Relaxed structures from a DFT study of these cases:
- an O vacancy near the interface of amorphous Al2O3 on amorphous InGaZn4O7
- an O vacancy with added F near the interface of amorphous Al2O3 on amorphous InGaZn4O7

They can include metastable forms and reference structures, such as a clean host or a free molecule. Learned potentials proposed many of the starting structures, and made any amorphous part.

A periodic cell (Al52FGa11In11O154Zn44, charge +1), relaxed in r2SCAN:
273
Lattice="11 0 0 0 11 0 0 0 25.5228" pbc="T T T"
O 2.174 0.318 0
Al 3.614 1.349 0.037
Zn 3.561 4.401 0.035
Zn 0.545 1.324 0.18
O 5.515 3.904 0.166
O 8.552 7.745 0.171
Al 10.681 4.58 0.363
Zn 2.254 6.957 0.371
Zn 10.512 7.9 0.429
Zn 5.083 8.627 0.379
Ga 6.654 0.498 0.484
O 7.002 9.727 0.583
In 7.55 5.815 0.656
O 3.203 8.83 0.791
Zn 8.611 2.314 1.409
O 2.99 5.589 1.449
O 6 7.19 1.448
O 3.935 1.869 1.698
O 10.415 1.56 1.821
O 6.868 1.363 2.096
O 7.734 3.984 2.064
O 0.864 7.594 2.103
In 7.74 8.448 2.116
In 5.669 3.184 2.236
O 10.84 4.472 2.16
Zn 4.459 6.49 2.397
Zn 1.355 5.699 2.587
O 8.695 6.606 2.576
Zn 2.358 8.887 2.617
Zn 10.703 10.89 2.763
O 9.521 9.37 2.942
Ga 3.028 0.937 3.033
O 1.648 10.66 3.04
Zn 0.328 2.761 3.159
O 4.843 4.851 3.373
Zn 10.454 7.674 3.518
In 8.938 4.81 3.622
O 3.772 7.876 3.625
O 6.934 9.568 3.665
Zn 6.273 0.537 3.759
O 2.146 2.409 3.813
O 4.366 10.915 3.771
O 5.405 2.421 4.293
Zn 5.244 8.901 4.423
O 1.953 5.441 4.46
Ga 8.647 10.034 4.59
O 10.18 3.339 4.712
In 3.406 3.816 4.705
O 10.268 0.169 4.774
Zn 5.744 5.703 4.857
O 0.881 8.341 4.861
O 9.912 6.279 5.047
Zn 2.57 7.297 5.072
Zn 1.004 10.295 5.167
O 7.651 0.477 5.34
O 7.547 4.938 5.263
Zn 4.282 0.475 5.644
O 6.346 7.327 5.602
In 0.356 4.818 5.739
O 8.882 8.646 5.771
Zn 9.438 1.625 5.867
Ga 8.131 6.841 5.921
In 6.479 3.077 5.962
O 2.431 0.226 6.142
O 4.782 4.468 6.162
O 5.036 9.716 6.175
O 1.845 3.572 6.611
In 10.701 7.941 6.623
O 3.276 7.684 6.828
Zn 6.633 10.704 6.845
O 5.427 1.427 6.984
Zn 1.502 1.64 6.958
O 8.148 2.578 7.119
Zn 5.341 8.104 7.255
O 0.564 6.134 7.422
O 0.77 9.492 7.428
Zn 2.801 9.569 7.36
O 10.666 1.523 7.529
O 8.838 6.935 7.71
Zn 4.666 5.04 7.98
Zn 2.315 6.772 8.201
O 6.67 9.548 8.392
Zn 4.224 1.107 8.489
Ga 1.958 3.816 8.481
O 5.612 6.656 8.537
Zn 7.004 2.139 8.624
Zn 9.713 2.881 8.564
Zn 0.017 10.857 8.55
O 2.563 2.088 8.794
O 5.895 3.828 8.921
Zn 10.166 5.74 8.894
O 3.809 10.256 8.883
O 3.066 5.12 9.09
In 8.267 8.464 9.128
Zn 7.135 5.469 9.183
O 0.369 3.96 9.385
O 8.751 4.458 9.364
O 9.475 10.105 9.568
O 5.683 1.318 9.867
O 2.357 7.668 9.853
O 8.554 2.004 10.041
Zn 5.658 10.241 10.097
O 10.402 7.124 10.244
O 1.107 10.973 10.171
O 7.468 7.054 10.443
Zn 5.439 7.296 10.376
Ga 5.377 3.018 10.591
In 2.779 9.583 10.635
Ga 8.526 0.315 10.746
In 2.157 1.685 10.878
Ga 1.05 7.219 11.037
Ga 8.458 3.617 11.167
Zn 3.393 5.16 11.229
O 4.715 8.855 11.226
Zn 10.732 9.815 11.218
O 3.703 3.228 11.295
Zn 0.391 4.389 11.323
O 7.225 10.201 11.269
O 6.684 3.966 11.481
Zn 8.933 6.955 11.724
O 3.301 0.244 11.818
O 9.627 4.936 11.875
O 4.9 6.147 11.94
O 1.161 8.779 11.994
O 9.792 0.256 12.081
O 1.662 5.751 12.062
O 0.769 2.666 12.155
O 9.408 8.617 12.64
O 8.585 2.536 12.82
Zn 6.441 5.375 12.821
Ga 10.268 1.769 12.916
Zn 4.737 7.885 12.979
Zn 7.762 9.604 13.037
F 5.563 1.313 13.095
Al 4.064 0.472 13.342
O 7.979 6.313 13.6
Zn 0.021 8.62 13.671
Zn 9.75 5.52 13.76
O 2.997 7.57 13.848
Al 2.07 6.077 14.023
Zn 1.693 2.697 14.102
Zn 4.61 3.123 14.108
O 6.308 8.342 14.103
O 3.294 1.707 14.24
O 2.805 4.423 14.186
O 0.266 6.671 14.275
O 4.217 9.99 14.327
O 0.164 1.437 14.436
O 6.402 4.089 14.401
Ga 8.042 3.131 14.509
O 7.266 10.589 14.643
O 9.767 3.884 14.737
O 1.241 9.715 14.747
Al 2.846 8.957 14.923
Al 7.561 7.378 14.989
Al 5.788 9.797 15.254
Al 0.378 0.083 15.505
O 9.049 7.887 15.832
O 7.915 1.916 15.883
Al 8.142 0.203 15.993
O 4.401 5.713 15.985
O 1.914 6.044 15.972
O 9.757 10.485 15.959
O 4.648 3.273 16.136
Al 3.03 4.446 16.09
Al 5.958 4.823 16.09
Al 0.289 6.744 16.118
O 1.442 3.331 16.172
Al 10.704 3.853 16.219
O 6.864 6.406 16.262
O 5.352 0.191 16.549
O 3.186 8.457 16.565
O 6.329 8.904 16.703
O 10.224 5.516 16.785
O 1.003 0.586 16.979
O 7.495 4.183 16.972
O 0.385 8.266 17.037
Al 9.767 9.012 16.954
Al 4.884 1.81 17.106
O 9.909 2.88 17.358
Al 3.518 6.499 17.38
Al 1.637 2.067 17.487
Al 8.005 2.552 17.618
Al 8.597 5.421 17.615
O 7.745 -0.001 17.744
Al 6.424 7.48 17.814
Al 1.964 8.7 17.835
O 3.31 1.6 17.915
O 3.08 4.717 17.89
Al 6.076 10.255 17.976
O 6.194 2.388 18.217
O 5.029 6.55 18.423
O 7.774 6.623 18.621
O 2.432 7.213 18.607
O 9.507 9.432 18.669
O 2.233 10.086 18.84
O 1.128 2.957 18.919
O 5.965 8.837 19.087
Al 3.328 0.414 19.247
O 8.788 1.897 19.164
Al 10.219 3.076 19.166
O 9.154 4.569 19.159
Al 8.939 0.129 19.259
O 5.091 0.172 19.313
Al 2.522 4.193 19.462
Al 5.745 3.108 19.748
O 3.944 3.107 20.107
O 6.451 4.702 20.082
O 1.146 5.298 20.062
Al 5.193 5.944 20.077
O 0.749 8.424 20.138
Al 10.02 8.501 20.069
Al 8.174 5.634 20.201
O 10.687 0.258 20.269
Al 2.031 6.969 20.326
Al 1.197 10.161 20.423
O 9.367 6.986 20.491
O 3.57 5.586 20.627
Al 5.032 8.655 20.579
O 7.749 10.786 20.57
O 2.453 0.452 20.801
Al 6.102 0.349 20.854
O 10.57 3.03 20.973
O 3.303 8.343 20.981
O 5.903 2.069 21.167
O 5.853 7.169 21.191
Al 0.594 4.382 21.435
Al 10.754 1.421 21.689
O 9.535 9.19 21.654
O 5.284 10.002 21.663
Al 4.241 2.636 21.858
O 2.2 3.761 22.061
O 8.364 5.566 22.061
O 1.828 6.638 22.141
Al 9.037 7.311 22.207
Al 8.401 10.475 22.239
O 0.958 10.075 22.367
O 9.232 1.125 22.523
Al 3.288 5.342 22.51
Al 2.354 0.324 22.594
O 3.96 1.155 22.795
O 4.715 4.092 22.815
Al 2.967 8.074 22.754
O 6.839 0.315 23.018
O 1.066 1.614 22.967
O 10.794 4.818 22.976
O 7.628 7.959 23
Al 5.972 7.229 23.083
O 4.208 6.835 23.161
O 10.437 7.5 23.303
O 7.556 3.386 23.399
Al 8.965 4.583 23.355
Al 10.621 9.318 23.384
Al 5.068 10.572 23.392
Al 7.899 1.664 23.544
O 3.257 9.847 23.5
Al 0.821 6.36 23.67
Al 1.642 3.268 23.785
O 8.97 9.948 23.909
Al 6.042 4.226 23.992
O 2.281 5.101 24.099
O 5.75 8.867 24.102
O 6.529 5.891 24.214
O 1.936 7.865 24.235
Al 7.699 8.891 24.558
O 3.023 2.743 24.762
Al 2.122 9.568 25.021
O 5.045 0.411 25.093
O 0.398 3.166 25.124
O 9.072 4.729 25.142
O 0.298 9.544 25.102
O 8.028 1.482 25.271
O 0.345 6.144 25.444

A periodic cell (Al52FGa11In11O154Zn44, charge +1), relaxed in r2SCAN:
273
Lattice="11 0 0 0 11 0 0 0 25.5228" pbc="T T T"
O 2.188 0.318 0.011
Al 3.629 1.347 0.055
Zn 3.576 4.391 0.058
Zn 0.549 1.306 0.212
O 5.531 3.903 0.175
O 8.56 7.748 0.171
Al 10.684 4.568 0.356
Zn 2.249 6.967 0.385
Zn 10.515 7.901 0.422
Zn 5.091 8.638 0.384
Ga 6.65 0.5 0.511
O 7.009 9.73 0.584
In 7.557 5.811 0.664
O 3.212 8.837 0.798
Zn 8.618 2.311 1.415
O 2.989 5.594 1.446
O 6.013 7.195 1.433
O 3.958 1.878 1.709
O 10.414 1.548 1.836
O 6.878 1.369 2.118
O 7.752 3.983 2.067
O 10.843 4.468 2.147
O 0.87 7.601 2.066
In 7.741 8.448 2.126
In 5.695 3.19 2.278
Zn 4.461 6.514 2.379
Zn 1.346 5.697 2.575
O 8.708 6.603 2.57
Zn 2.348 8.894 2.633
Zn 10.703 10.891 2.81
Ga 3.04 0.947 3.04
O 9.525 9.356 2.974
O 1.661 10.678 3.037
Zn 0.327 2.771 3.162
O 4.868 4.872 3.326
Zn 10.47 7.66 3.488
In 8.937 4.813 3.635
O 3.787 7.897 3.616
O 6.943 9.565 3.673
Zn 6.323 0.597 3.824
O 2.153 2.429 3.797
O 4.408 10.965 3.781
O 5.449 2.488 4.396
O 1.935 5.459 4.441
Zn 5.223 8.98 4.43
Ga 8.645 9.998 4.627
O 10.188 3.363 4.704
In 3.416 3.846 4.658
O 10.274 0.154 4.801
Zn 5.721 5.774 4.827
O 0.927 8.367 4.792
O 9.939 6.312 5.048
Zn 2.602 7.286 5.064
Zn 1.034 10.32 5.202
O 7.545 5.016 5.258
O 7.655 0.431 5.354
Zn 4.318 0.609 5.632
O 6.347 7.396 5.576
In 0.363 4.825 5.744
Zn 9.419 1.593 5.882
Ga 8.118 6.845 5.916
O 8.903 8.645 5.867
O 2.469 0.291 6.123
O 4.642 4.667 6.09
In 6.439 3.261 6.167
O 4.966 9.774 6.204
In 10.779 7.952 6.548
O 1.835 3.599 6.64
O 3.258 7.71 6.822
Zn 6.598 10.79 6.872
O 5.41 1.471 7.032
Zn 1.511 1.668 6.958
O 8.197 2.5 7.118
Zn 5.341 8.137 7.221
Zn 2.921 9.64 7.313
O 0.559 6.173 7.428
O 0.83 9.517 7.359
O 10.699 1.516 7.542
O 8.684 6.815 7.739
Zn 4.666 5.123 7.968
O 6.224 4.021 8.228
Zn 2.341 6.797 8.211
O 6.674 9.602 8.381
Zn 4.227 1.203 8.533
Zn 9.692 2.879 8.519
Ga 1.976 3.829 8.501
O 5.563 6.757 8.541
Zn 0.03 10.838 8.502
Zn 6.991 2.312 8.739
O 2.537 2.097 8.836
Zn 7.269 5.586 8.882
Zn 10.212 5.739 8.909
O 3.832 10.33 8.936
In 8.254 8.474 9.048
O 3.101 5.12 9.119
O 0.394 3.99 9.396
O 8.801 4.463 9.378
O 9.475 10.091 9.535
O 5.668 1.392 9.915
O 2.361 7.679 9.87
O 8.549 2.022 10.044
Zn 5.658 10.222 10.054
O 1.103 10.931 10.132
O 10.429 7.133 10.252
O 7.483 7.08 10.392
Zn 5.468 7.281 10.393
In 2.788 9.59 10.638
Ga 8.536 0.317 10.697
In 2.087 1.655 10.896
Ga 8.426 3.672 11.119
Ga 1.074 7.197 11.05
Zn 3.448 5.087 11.201
O 4.711 8.862 11.236
Zn 10.725 9.798 11.17
Ga 5.379 2.601 11.251
O 6.609 3.979 11.315
Zn 0.36 4.396 11.316
O 7.185 10.293 11.266
O 3.631 3.146 11.381
Zn 8.914 6.984 11.686
O 9.603 4.967 11.875
O 9.811 0.276 12.027
O 4.886 6.145 11.952
O 1.148 8.765 12.015
O 3.002 0.168 12.059
O 1.675 5.719 12.072
O 0.723 2.68 12.17
O 9.372 8.66 12.618
O 8.543 2.586 12.807
Zn 6.422 5.323 12.789
F 5.576 1.827 12.93
Ga 10.207 1.788 12.895
Zn 4.728 7.889 12.968
Zn 7.707 9.624 13
O 7.941 6.334 13.571
Zn 0.008 8.607 13.603
Zn 9.7 5.542 13.745
Al 3.006 0.034 13.772
O 2.988 7.482 13.873
Al 2.036 6.003 13.979
Zn 1.617 2.739 14.095
O 6.306 8.385 14.08
Zn 4.486 2.935 14.165
O 2.807 4.356 14.182
O 0.226 6.73 14.231
O 0.113 1.425 14.414
O 6.416 4.119 14.403
O 3.102 1.573 14.479
Ga 8.037 3.171 14.514
O 4.147 9.861 14.455
O 1.56 9.968 14.632
O 7.243 10.649 14.607
O 9.787 3.911 14.734
Al 7.528 7.384 14.97
Al 2.901 8.738 15.065
Al 5.782 9.843 15.233
Al 0.388 0.12 15.514
O 9.036 7.859 15.824
Al 8.167 0.214 15.948
O 7.954 1.93 15.873
O 1.81 5.953 15.894
O 9.777 10.436 15.862
O 4.354 5.7 16.01
O 4.636 3.255 16.117
Al 2.994 4.436 16.093
Al 5.937 4.829 16.055
Al 0.233 6.742 16.067
O 1.419 3.312 16.19
Al 10.704 3.883 16.232
O 6.8 6.429 16.239
O 5.354 0.203 16.547
O 3.166 8.3 16.698
O 6.322 8.917 16.681
O 10.202 5.537 16.803
O 0.408 8.301 16.933
Al 9.752 9.006 16.924
O 0.909 0.591 17.034
O 7.481 4.199 16.965
Al 4.872 1.808 17.111
O 9.895 2.918 17.368
Al 3.533 6.465 17.447
Al 1.619 2.055 17.5
Al 8.004 2.564 17.606
Al 8.593 5.406 17.638
O 7.777 10.983 17.701
Al 6.41 7.481 17.799
O 3.293 1.581 17.908
O 3.061 4.689 17.897
Al 1.901 8.615 17.951
Al 6.093 10.258 17.96
O 6.192 2.393 18.207
O 5.028 6.548 18.459
O 7.762 6.621 18.61
O 2.377 7.106 18.647
O 9.521 9.421 18.639
O 2.255 10.066 18.825
O 1.118 2.94 18.935
O 8.782 1.889 19.15
O 5.962 8.838 19.072
Al 8.95 0.126 19.243
Al 3.342 0.397 19.24
Al 10.208 3.073 19.178
O 9.14 4.564 19.18
O 5.108 0.178 19.302
Al 2.507 4.163 19.475
Al 5.747 3.102 19.746
O 3.945 3.098 20.105
O 6.45 4.695 20.093
O 1.138 5.261 20.096
Al 5.193 5.932 20.108
O 0.751 8.427 20.051
Al 10.013 8.5 20.055
Al 8.162 5.637 20.211
O 10.687 0.251 20.256
Al 2.038 6.912 20.364
Al 1.199 10.161 20.41
O 9.359 6.989 20.483
Al 5.035 8.646 20.572
O 7.756 10.772 20.551
O 3.567 5.571 20.65
O 2.459 0.443 20.787
Al 6.111 0.343 20.857
O 10.558 3.009 20.982
O 3.303 8.322 20.976
O 5.908 2.064 21.162
O 5.861 7.168 21.195
Al 0.591 4.343 21.463
O 9.547 9.187 21.641
Al 10.755 1.401 21.692
O 5.279 9.996 21.652
Al 4.246 2.63 21.86
O 2.207 3.737 22.075
O 8.368 5.567 22.062
O 1.825 6.636 22.157
Al 9.042 7.308 22.207
Al 8.404 10.463 22.23
O 0.968 10.052 22.336
O 9.232 1.11 22.519
Al 3.295 5.326 22.536
Al 2.363 0.31 22.584
O 3.966 1.144 22.784
O 4.724 4.084 22.819
Al 2.972 8.069 22.761
O 6.841 0.307 22.997
O 1.073 1.59 22.962
O 10.789 4.809 22.985
O 7.634 7.965 22.995
Al 5.979 7.227 23.091
O 4.213 6.829 23.163
O 10.445 7.497 23.296
O 7.558 3.374 23.396
Al 8.959 4.578 23.359
Al 10.632 9.314 23.378
Al 5.073 10.568 23.39
Al 7.901 1.652 23.548
O 3.258 9.843 23.497
Al 0.822 6.35 23.681
Al 1.656 3.246 23.803
O 8.978 9.943 23.899
Al 6.049 4.219 24.003
O 2.283 5.087 24.106
O 5.754 8.868 24.099
O 6.543 5.885 24.208
O 1.942 7.862 24.242
Al 7.706 8.893 24.561
O 3.045 2.736 24.767
Al 2.131 9.57 25.031
O 5.054 0.41 25.092
O 0.405 3.145 25.127
O 9.072 4.718 25.142
O 0.307 9.552 25.088
O 8.022 1.473 25.275
O 0.339 6.136 25.439

A periodic cell (Al52FGa11In11O154Zn44, net moment 1 μB), relaxed in r2SCAN:
273
Lattice="11 0 0 0 11 0 0 0 25.5228" pbc="T T T"
Al 3.616 1.353 0.039
Zn 3.564 4.395 0.05
Zn 0.542 1.32 0.212
O 5.513 3.891 0.161
O 8.55 7.746 0.168
Al 10.672 4.571 0.351
Zn 2.223 6.976 0.399
Zn 10.501 7.894 0.439
Zn 5.077 8.63 0.393
Ga 6.635 0.494 0.514
O 6.997 9.724 0.59
In 7.545 5.8 0.672
O 3.196 8.843 0.792
Zn 8.609 2.295 1.426
O 2.982 5.593 1.437
O 5.998 7.191 1.429
O 3.947 1.867 1.695
O 10.405 1.529 1.824
O 6.868 1.356 2.12
O 7.732 3.967 2.053
O 10.839 4.454 2.136
O 0.869 7.584 2.064
In 7.736 8.435 2.133
In 5.679 3.175 2.282
Zn 4.458 6.493 2.385
O 8.683 6.573 2.547
Zn 1.347 5.669 2.584
Zn 2.348 8.879 2.642
Zn 10.701 10.876 2.808
Ga 3.042 0.933 3.037
O 9.53 9.328 2.982
O 1.661 10.665 3.02
Zn 0.325 2.754 3.157
O 4.856 4.851 3.333
Zn 10.482 7.642 3.498
In 8.927 4.789 3.625
O 3.788 7.883 3.612
O 6.954 9.552 3.683
Zn 6.338 0.579 3.83
O 2.149 2.409 3.791
O 4.416 10.943 3.762
O 5.441 2.459 4.406
O 1.929 5.439 4.448
Zn 5.222 8.969 4.423
Ga 8.66 9.977 4.645
O 10.174 3.331 4.692
In 3.407 3.822 4.687
O 10.287 0.132 4.801
Zn 5.727 5.754 4.827
O 0.946 8.36 4.792
O 9.932 6.313 5.031
Zn 2.609 7.255 5.063
Zn 1.054 10.315 5.191
O 7.547 4.99 5.257
O 7.672 0.418 5.359
Zn 4.343 0.614 5.614
O 6.362 7.38 5.566
In 0.347 4.797 5.751
Zn 9.437 1.59 5.869
Ga 8.134 6.824 5.91
O 8.911 8.64 5.912
O 2.494 0.282 6.109
O 4.665 4.645 6.102
In 6.452 3.245 6.171
O 4.98 9.762 6.2
O 1.86 3.578 6.633
In 10.807 7.947 6.552
O 3.283 7.679 6.814
Zn 1.522 1.649 6.945
Zn 6.615 10.763 6.872
O 5.44 1.449 7.037
O 8.222 2.493 7.122
Zn 5.354 8.108 7.207
Zn 2.948 9.617 7.283
O 0.571 6.157 7.435
O 0.863 9.506 7.374
O 10.719 1.488 7.549
O 8.674 6.751 7.741
Zn 4.684 5.1 7.977
Zn 2.356 6.776 8.205
O 6.234 3.987 8.265
O 6.701 9.58 8.389
Zn 4.238 1.152 8.515
Zn 9.715 2.858 8.521
Ga 1.99 3.818 8.49
O 5.58 6.738 8.543
Zn 0.042 10.813 8.516
Zn 7.024 2.267 8.72
O 2.58 2.095 8.847
Zn 7.292 5.559 8.864
Zn 10.23 5.698 8.903
O 3.854 10.283 8.912
In 8.284 8.434 9.025
O 3.12 5.093 9.138
O 0.423 3.952 9.424
O 8.813 4.428 9.408
O 9.492 10.053 9.569
O 5.697 1.351 9.892
O 2.394 7.647 9.869
Zn 5.68 10.181 10.044
O 8.577 1.98 10.058
O 1.107 10.926 10.161
O 10.452 7.086 10.255
O 7.504 7.052 10.4
Zn 5.493 7.272 10.388
In 2.799 9.569 10.616
Ga 8.547 0.277 10.719
In 2.079 1.668 10.871
Ga 1.097 7.185 11.05
Ga 8.457 3.62 11.132
Ga 5.389 2.544 11.214
Zn 3.461 5.089 11.19
O 4.729 8.84 11.245
Zn 10.745 9.781 11.197
Zn 0.393 4.391 11.343
O 7.181 10.282 11.308
O 6.632 3.869 11.413
O 3.694 3.149 11.483
Zn 8.953 6.95 11.672
O 3.237 0.239 11.844
O 9.618 4.925 11.899
O 4.917 6.12 11.955
O 1.168 8.754 12.004
O 9.804 0.23 12.078
O 1.707 5.723 12.088
O 0.746 2.658 12.194
O 9.382 8.592 12.659
F 5.514 1.339 12.833
O 8.55 2.53 12.833
Zn 6.469 5.332 12.762
Ga 10.233 1.754 12.919
Zn 4.738 7.855 12.971
Zn 7.746 9.598 13.025
Al 4.016 0.458 13.347
O 7.953 6.279 13.609
Zn 0.015 8.619 13.652
Zn 9.739 5.529 13.755
O 3.004 7.559 13.865
Al 2.061 6.072 14.008
Zn 1.687 2.653 14.104
Zn 4.5 3.268 14.14
O 6.301 8.345 14.115
O 2.78 4.411 14.223
O 3.347 1.718 14.279
O 0.259 6.672 14.274
O 4.207 9.999 14.337
O 0.143 1.421 14.443
O 6.365 4.079 14.392
Ga 8.032 3.147 14.519
O 7.22 10.627 14.623
O 9.756 3.89 14.745
O 1.234 9.712 14.752
Al 2.837 8.949 14.927
Al 7.546 7.357 14.98
Al 5.78 9.79 15.259
Al 0.351 0.067 15.51
O 9.033 7.861 15.841
O 7.905 1.921 15.886
O 9.723 10.468 15.945
Al 8.114 0.206 15.985
O 4.371 5.716 15.995
O 1.889 6.042 15.98
Al 2.985 4.459 16.128
Al 5.934 4.827 16.096
Al 0.267 6.748 16.112
O 1.428 3.317 16.185
O 4.631 3.293 16.167
Al 10.693 3.853 16.224
O 6.825 6.413 16.261
O 5.339 0.193 16.559
O 3.173 8.459 16.574
O 6.335 8.918 16.712
O 10.217 5.515 16.795
O 0.967 0.579 16.987
O 7.487 4.189 16.963
O 0.366 8.271 17.035
Al 9.74 9.003 16.953
Al 4.867 1.813 17.109
O 9.895 2.882 17.365
Al 3.504 6.51 17.391
Al 1.614 2.053 17.501
Al 7.992 2.553 17.619
Al 8.592 5.418 17.62
O 7.735 0.011 17.743
Al 6.412 7.484 17.813
Al 1.943 8.704 17.841
O 3.292 1.591 17.915
O 3.056 4.73 17.913
Al 6.069 10.265 17.989
O 6.184 2.392 18.214
O 5.016 6.556 18.427
O 7.763 6.623 18.614
O 2.415 7.219 18.611
O 9.489 9.433 18.666
O 2.224 10.09 18.841
O 1.114 2.952 18.929
O 5.949 8.839 19.087
O 8.773 1.901 19.169
Al 10.204 3.077 19.174
O 9.138 4.57 19.163
Al 8.929 0.134 19.261
O 5.087 0.18 19.327
Al 3.325 0.413 19.257
Al 2.51 4.194 19.486
Al 5.736 3.107 19.748
O 3.936 3.101 20.105
O 6.439 4.703 20.074
O 1.127 5.301 20.065
Al 5.179 5.943 20.08
O 0.735 8.429 20.131
Al 10.006 8.506 20.068
Al 8.159 5.639 20.204
O 10.675 0.263 20.264
Al 2.017 6.97 20.33
Al 1.185 10.164 20.428
O 9.352 6.991 20.486
O 3.556 5.581 20.625
Al 5.021 8.652 20.582
O 7.739 10.785 20.567
O 2.444 0.45 20.804
Al 6.098 0.352 20.886
O 10.554 3.03 20.975
O 3.293 8.339 20.979
O 5.9 2.077 21.168
O 5.846 7.166 21.188
Al 0.578 4.383 21.441
O 9.524 9.194 21.648
Al 10.745 1.421 21.693
O 5.273 9.993 21.666
Al 4.237 2.636 21.861
O 2.19 3.76 22.047
O 8.351 5.569 22.054
O 1.819 6.641 22.14
Al 9.029 7.313 22.207
Al 8.393 10.474 22.24
O 0.943 10.08 22.363
O 9.223 1.123 22.524
Al 3.279 5.339 22.516
Al 2.346 0.324 22.601
O 3.957 1.15 22.785
O 4.71 4.095 22.807
Al 2.961 8.071 22.759
O 6.827 0.319 22.992
O 1.065 1.618 22.952
O 10.775 4.825 22.968
O 7.62 7.964 22.997
Al 5.967 7.225 23.09
O 4.203 6.832 23.153
O 10.434 7.503 23.29
O 7.545 3.381 23.389
Al 8.947 4.584 23.353
Al 10.615 9.319 23.391
Al 5.059 10.56 23.4
O 3.248 9.842 23.492
Al 7.888 1.661 23.552
Al 0.815 6.359 23.673
Al 1.642 3.264 23.787
O 8.959 9.948 23.906
Al 6.033 4.222 23.998
O 2.27 5.091 24.088
O 5.742 8.866 24.104
O 6.529 5.886 24.204
O 1.932 7.861 24.237
Al 7.693 8.889 24.568
O 3.031 2.744 24.751
Al 2.116 9.569 25.026
O 5.041 0.407 25.088
O 0.392 3.155 25.11
O 9.062 4.723 25.13
O 0.293 9.541 25.098
O 8.001 1.474 25.276
O 0.328 6.137 25.429
O 2.172 0.327 25.489
